Relaxed point defects in SrPH (Pnma)

Each is one defect in a periodic cell, named by the atoms that it adds and removes. Nearby atoms may have rearranged, and its site needn't be the most stable one. Unless it was free, the lattice is the bulk crystal's, which may come from another functional.

P in place of one Sr atom (H16P17Sr15, charge +2, atomic moments summing to 0.4 μB), loosely relaxed in r2SCAN:
48
Lattice="-8.5225 0 6.3131 8.5225 0 6.3131 0 9.3819 6.3131" pbc="T T T"
P 0.194 1.167 1.463
H 2.255 1.162 3.746
H -2.052 1.161 4.052
P 0.9 1.183 4.199
P -3.181 1.156 4.936
P 5.257 1.172 4.97
Sr -1.116 3.575 4.978
H -6.379 0.605 6.098
H 6.58 3.023 7.122
Sr 1.002 1.169 7.531
H -2.27 3.481 7.457
P 3.123 3.469 7.813
P -5.131 3.667 7.841
Sr 1.118 5.938 7.81
Sr -3.287 1.164 8.03
H -6.463 3.182 7.998
P -0.964 3.563 8.047
Sr -3.255 5.885 8.026
Sr 5.11 1.184 8.149
P 7.616 3.079 8.121
Sr 5.215 5.829 8.06
P -0.912 8.651 8.141
H 2.064 8.586 8.165
H 1.959 3.576 8.648
H -2.107 1.176 10.43
H -1.978 5.808 10.393
H 6.522 5.913 10.364
Sr -5.353 3.559 10.889
Sr 3.182 8.147 10.906
P 1.017 5.802 10.968
P -7.517 5.939 10.98
Sr -5.227 8.134 11.01
Sr -1.05 3.509 11.121
Sr 3.234 3.487 11.112
Sr 7.441 8.21 11.131
P -3.154 5.838 11.221
P 5.344 5.861 11.189
Sr -1.094 8.14 11.293
H -6.288 5.839 11.715
H 2.258 5.853 11.688
P 0.916 1.198 11.968
H 6.58 8.711 13.45
H -2.259 8.212 13.726
Sr 1.123 5.778 14.123
P -5.163 8.097 14.124
P 3.135 8.248 14.13
P -0.971 8.154 14.352
H 1.962 8.153 14.955

P in place of one Sr atom (H16P17Sr15, charge -2, atomic moments summing to 0.4 μB), relaxed in r2SCAN:
48
Lattice="-8.5225 0 6.3131 8.5225 0 6.3131 0 9.3819 6.3131" pbc="T T T"
H -1.912 1.099 3.995
P 1.209 1.13 4.712
P -3.09 1.161 4.817
P 5.293 1.154 4.832
Sr -0.939 3.43 4.874
H 2.243 0.991 5.713
H -6.745 0.996 5.751
H 6.084 3.79 7.154
H -2.186 3.474 7.271
H -2.342 8.018 7.362
P -5.131 3.589 7.73
Sr 1.074 1.16 7.821
P 8.317 2.064 7.78
P 3.253 3.539 7.771
Sr 1.079 5.898 7.776
Sr -3.229 1.147 7.98
Sr 5.344 1.128 7.976
H -6.389 2.947 7.975
P -0.979 3.469 8.048
P 7.221 3.807 8.103
Sr -3.159 5.776 8.077
Sr 5.215 5.989 8.063
P -1.094 8.065 8.073
H 2.127 8.939 8.132
H 2.025 3.534 8.517
H -1.988 1.117 10.42
H 6.545 5.927 10.405
H -1.97 5.819 10.467
P 1.18 1.14 10.775
Sr -5.327 3.443 10.861
Sr 3.297 3.432 10.926
P -7.483 5.874 10.916
Sr -5.252 8.243 10.917
Sr 3.19 8.196 10.874
P 1.043 5.786 10.953
P -3.196 5.85 11.213
P 5.362 5.877 11.217
Sr -0.961 8.195 11.189
Sr -1 3.364 11.262
Sr 7.547 8.282 11.298
H -6.217 5.809 11.587
H 2.307 5.794 11.634
H -2.165 8.205 13.559
Sr 1.165 5.796 14.096
P 3.284 8.119 14.068
P -5.265 8.162 14.053
P -0.989 8.174 14.383
H 2.046 8.206 14.791

P in place of one H atom (H15P17Sr16, charge +2), loosely relaxed in r2SCAN:
48
Lattice="-8.5225 0 6.3131 8.5225 0 6.3131 0 9.3819 6.3131" pbc="T T T"
H -1.916 1.154 4.184
P -3.177 1.182 4.87
Sr -1.008 3.516 4.888
P 1.227 1.169 5
P 2.838 1.188 6.465
H -2.377 3.577 7.225
H 6.313 3.492 7.264
H -2.216 8.263 7.29
P 3.066 3.088 7.616
P -5.346 3.575 7.697
Sr 0.97 5.874 7.657
Sr -7.45 1.176 7.78
Sr -3.341 1.188 8.006
P 7.522 3.542 8.042
P -1.184 3.657 8.015
Sr 5.309 5.801 7.985
Sr -3.214 5.93 7.986
Sr 0.414 1.159 8.076
Sr 5.571 1.192 8.056
P -1.005 8.181 8.061
H 1.856 3.265 8.387
H 1.957 8.149 8.425
H -6.568 3.579 8.454
H -1.865 1.161 10.229
H 6.517 5.836 10.436
H -2.007 5.869 10.415
Sr -5.205 3.558 10.748
Sr 3.314 8.154 10.725
P -7.429 5.891 10.805
P 1.092 5.86 10.806
Sr 3.198 3.449 10.919
Sr -5.314 8.259 10.903
P 1.02 1.171 11.026
P -3.051 1.179 11.102
P 5.27 5.794 11.144
P -3.247 5.931 11.134
Sr -1.047 3.535 11.188
Sr -1.025 8.187 11.225
Sr 7.462 8.174 11.201
H 2.295 5.839 11.592
H -6.232 5.888 11.603
H 2.295 1.155 11.683
H -2.392 8.174 13.568
P 3.102 8.657 13.893
Sr 0.969 5.868 13.97
P -5.335 8.145 13.995
P -1.201 8.045 14.353
H 1.883 8.455 14.644

P in place of one H atom (H15P17Sr16, charge +4), relaxed in r2SCAN:
48
Lattice="-8.5225 0 6.3131 8.5225 0 6.3131 0 9.3819 6.3131" pbc="T T T"
H -1.802 1.162 4.466
P 1.487 1.189 4.896
Sr -0.99 3.58 4.896
P -3.132 1.181 5.019
P 4.922 1.172 4.957
H 6.035 1.165 5.876
P 3.134 1.179 6.22
H -2.316 3.503 7.216
P 3.392 3.082 7.419
H 6.294 3.438 7.374
H -2.228 8.31 7.373
P -5.31 3.582 7.644
Sr -7.404 1.182 7.717
Sr 0.962 5.849 7.675
Sr 0.555 1.16 7.938
Sr 5.367 5.826 7.918
Sr -3.152 5.911 7.91
Sr -3.328 1.174 8.017
P 7.576 3.51 8.022
P -0.943 8.218 8.012
H 2.131 3.103 8.104
P -1.164 3.568 8.066
H -6.575 3.58 8.331
H 1.931 8.146 8.324
Sr 5.697 1.176 8.432
H 6.528 5.829 10.3
H -1.998 5.888 10.273
Sr -5.311 3.849 10.634
Sr 3.202 7.87 10.637
P 1.065 5.774 10.816
P -7.459 5.95 10.817
P 0.985 1.173 10.886
Sr 3.223 3.43 10.882
Sr -5.295 8.282 10.905
P 5.334 5.764 11.093
P -3.184 5.976 11.075
Sr -1.045 3.592 11.199
Sr -0.986 8.124 11.203
Sr 7.482 8.13 11.184
H 2.164 1.172 11.704
H 2.229 5.684 11.655
H -6.299 6.024 11.665
H -2.318 8.228 13.51
P 3.406 8.656 13.725
Sr 0.969 5.886 13.98
P -5.318 8.137 13.967
P -1.179 8.146 14.377
H 2.185 8.654 14.48

P in place of one H atom (H15P17Sr16, charge +3, atomic moments summing to 0.5 μB), relaxed in r2SCAN:
48
Lattice="-8.5225 0 6.3131 8.5225 0 6.3131 0 9.3819 6.3131" pbc="T T T"
H -1.892 1.184 4.254
P 1.496 1.361 4.764
P -3.154 1.189 4.945
P 4.941 1.319 4.866
Sr -0.996 3.538 4.883
H 6.016 1.32 5.828
P 3.14 1.489 6.093
H -2.227 3.464 7.238
H -2.239 8.237 7.299
P 3.359 3.359 7.361
H 6.235 3.408 7.356
P -5.282 3.518 7.601
Sr -7.433 1.173 7.723
Sr 0.987 5.869 7.695
Sr 0.81 1.019 7.887
Sr -3.138 5.86 7.931
Sr -3.252 1.164 7.98
H 2.069 3.251 7.983
P 7.507 3.442 8.024
Sr 5.382 5.85 7.963
P -0.978 8.217 7.993
P -1.052 3.469 8.061
Sr 5.432 1.054 8.307
H -6.54 3.525 8.299
H 1.969 8.161 8.456
H 6.552 5.845 10.343
H -1.966 5.928 10.289
Sr -5.301 3.957 10.552
P 1.074 5.821 10.825
Sr 3.205 7.983 10.836
P 1.01 1.206 10.886
Sr 3.222 3.468 10.859
P -7.52 5.94 10.858
Sr -5.284 8.238 10.919
P 5.342 5.809 11.114
P -3.123 5.965 11.136
Sr -1.02 3.598 11.19
Sr -0.998 8.173 11.186
Sr 7.491 8.168 11.169
H 2.187 1.154 11.705
H 2.245 5.74 11.652
H -6.341 6.012 11.68
H -2.303 8.208 13.515
Sr 1.009 5.866 13.993
P 3.268 8.143 14.061
P -5.304 8.153 14.058
P -1.137 8.152 14.346
H 2.052 8.198 14.821

P in place of one H atom (H15P17Sr16, charge +1, atomic moments summing to 0.5 μB), loosely relaxed in r2SCAN:
48
Lattice="-8.5225 0 6.3131 8.5225 0 6.3131 0 9.3819 6.3131" pbc="T T T"
H -2.011 1.18 4.076
P -3.223 1.183 4.847
P 1.211 1.343 4.891
Sr -1.064 3.516 4.887
P 2.849 1.577 6.264
H 6.264 3.441 7.245
H -2.343 3.517 7.27
H -2.244 8.223 7.286
P 3.018 3.365 7.563
P -5.331 3.502 7.646
Sr 0.963 5.904 7.683
Sr -7.482 1.172 7.784
Sr 0.633 1.076 8.04
Sr 5.341 1.099 7.981
Sr -3.289 1.16 8.011
P 7.454 3.493 8.049
P -1.123 3.564 8.022
Sr 5.309 5.818 8.009
Sr -3.197 5.88 7.993
P -1.028 8.194 8.048
H 1.795 3.424 8.335
H -6.551 3.53 8.407
H 1.986 8.149 8.539
H -1.848 1.099 10.237
H 6.508 5.845 10.426
H -1.968 5.898 10.406
Sr -5.184 3.699 10.642
P -7.494 5.868 10.85
P 1.067 5.882 10.829
Sr 3.183 3.482 10.885
Sr -5.311 8.202 10.898
Sr 3.292 8.242 10.91
P 1.038 1.174 11.024
P -3.058 1.22 11.071
Sr -1.034 3.525 11.198
P 5.269 5.834 11.15
P -3.17 5.936 11.185
Sr -1.034 8.232 11.203
Sr 7.451 8.191 11.197
H -6.297 5.88 11.646
H 2.287 5.885 11.586
H 2.316 1.136 11.671
H -2.359 8.171 13.565
Sr 1.018 5.85 13.998
P 3.214 8.095 14.101
P -5.334 8.16 14.066
P -1.151 8.066 14.327
H 1.967 8.249 14.787

H in place of one Sr atom (H17P16Sr15, charge -1), loosely relaxed in r2SCAN:
48
Lattice="-8.5225 0 6.3131 8.5225 0 6.3131 0 9.3819 6.3131" pbc="T T T"
H -1.918 1.137 4.034
P 1.107 1.163 4.677
P -3.101 1.164 4.847
P 5.308 1.185 4.882
Sr -0.955 3.483 4.987
H 2.24 1.188 5.565
H -2.217 3.492 7.331
H -2.301 8.026 7.296
H 6.32 3.512 7.393
H 7.917 2.178 7.612
P 3.283 3.492 7.727
P -5.185 3.564 7.718
Sr 1.068 1.138 7.801
Sr 1.077 5.933 7.761
Sr -3.242 1.142 8.008
Sr 5.316 1.063 8.024
Sr 5.248 5.919 8.04
P -1.073 8.195 8.027
H 2.041 8.716 8.018
P -0.985 3.493 8.067
P 7.58 3.484 8.081
Sr -3.175 5.824 8.079
H -6.438 3.036 8.16
H 2.085 3.53 8.517
H -1.95 5.833 10.448
H 6.562 5.905 10.401
H -1.987 1.133 10.453
P 1.107 1.165 10.833
Sr -5.335 3.46 10.827
Sr 3.267 3.398 10.924
P 1.071 5.82 10.915
P -7.466 5.883 10.917
Sr -5.265 8.24 10.948
Sr 3.193 8.234 10.873
Sr -0.998 3.44 11.155
P -3.156 5.818 11.229
P 5.355 5.82 11.179
Sr -0.965 8.191 11.189
Sr 7.533 8.253 11.254
H -6.22 5.828 11.63
H 2.349 5.803 11.567
H 1.739 1.208 12.113
H -2.181 8.18 13.555
Sr 1.209 5.846 14.068
P -5.208 8.13 14.066
P 3.272 8.155 14.079
P -1.005 8.107 14.377
H 2.046 8.195 14.824

H in place of one Sr atom (H17P16Sr15, charge -3), relaxed in r2SCAN:
48
Lattice="-8.5225 0 6.3131 8.5225 0 6.3131 0 9.3819 6.3131" pbc="T T T"
H -1.845 1.148 4.077
P 1.11 1.179 4.712
P 5.08 1.181 4.704
P -3.073 1.181 4.813
Sr -0.989 3.525 4.914
H 2.256 1.159 5.583
H -6.807 1.117 5.804
H 7.378 1.155 6.327
H -2.168 3.501 7.31
H 6.239 3.72 7.432
H -2.272 7.999 7.444
P -5.225 3.592 7.716
Sr 1.136 1.181 7.814
P 3.292 3.553 7.75
Sr 1.111 5.884 7.794
Sr 5.629 1.175 7.883
Sr -3.237 1.179 7.961
H 2.182 8.948 8.021
H -6.391 2.869 8.11
P -0.972 3.48 8.105
Sr -3.165 5.775 8.135
Sr 5.354 5.959 8.125
P 7.469 3.721 8.174
P -1.044 7.999 8.187
H 2.099 3.542 8.555
H -2.174 1.147 10.337
H -1.956 5.688 10.545
H 6.565 6.001 10.545
P 1.298 1.171 10.754
Sr -5.363 3.514 10.862
Sr 3.341 3.464 10.906
Sr 3.149 8.212 10.855
Sr -5.183 8.253 10.897
P 1.052 5.786 10.954
P -7.475 5.95 10.951
Sr -0.986 8.179 11.243
P -3.183 5.821 11.277
P 5.338 5.936 11.285
Sr -0.954 3.202 11.418
Sr 7.576 8.505 11.428
H 2.286 5.805 11.689
H -6.238 5.894 11.68
H -2.158 8.264 13.621
P -5.212 8.128 14.036
Sr 1.123 5.847 14.117
P 3.308 8.155 14.052
P -0.967 8.231 14.422
H 2.11 8.228 14.843

H in place of one P atom (H17P15Sr16, charge +2), loosely relaxed in r2SCAN:
48
Lattice="-8.5225 0 6.3131 8.5225 0 6.3131 0 9.3819 6.3131" pbc="T T T"
H -1.903 1.173 4.155
H 1.496 1.141 4.33
H 0.739 1.198 4.294
P -3.112 1.184 4.941
Sr -1.166 3.658 4.948
P 5.279 1.181 4.976
H 6.347 3.422 7.424
H -2.258 3.503 7.398
H -2.184 8.292 7.403
Sr -7.429 1.169 7.597
P 3.221 3.447 7.728
P -5.285 3.468 7.814
Sr 1.078 5.865 7.782
Sr 1.108 1.174 7.965
P -0.977 3.487 8.046
Sr 5.345 5.831 8.041
Sr -3.175 1.181 8.083
Sr 5.35 1.176 8.118
P 7.595 3.503 8.132
Sr -3.179 5.903 8.051
P -0.943 8.208 8.121
H -6.525 3.526 8.543
H 2.047 3.57 8.547
H 2.018 8.193 8.583
H -2.088 1.202 10.433
H -1.983 5.789 10.406
H 6.532 5.94 10.409
P 1.089 1.177 10.935
Sr 3.248 3.528 10.926
Sr -5.143 3.65 10.931
P -7.432 5.82 10.926
P 1.094 5.931 10.928
Sr 3.393 8.079 10.936
Sr -5.273 8.19 10.933
Sr -0.994 3.518 11.25
P -3.17 5.865 11.209
P 5.346 5.865 11.213
Sr 7.525 8.21 11.243
Sr -1.17 8.068 11.266
H 2.343 1.177 11.634
H -6.266 5.875 11.764
H 2.27 5.866 11.751
H -2.275 8.229 13.734
P 3.222 8.262 14.045
Sr 1.079 5.879 14.088
P -5.279 8.242 14.14
P -0.985 8.217 14.365
H 2.046 8.16 14.864
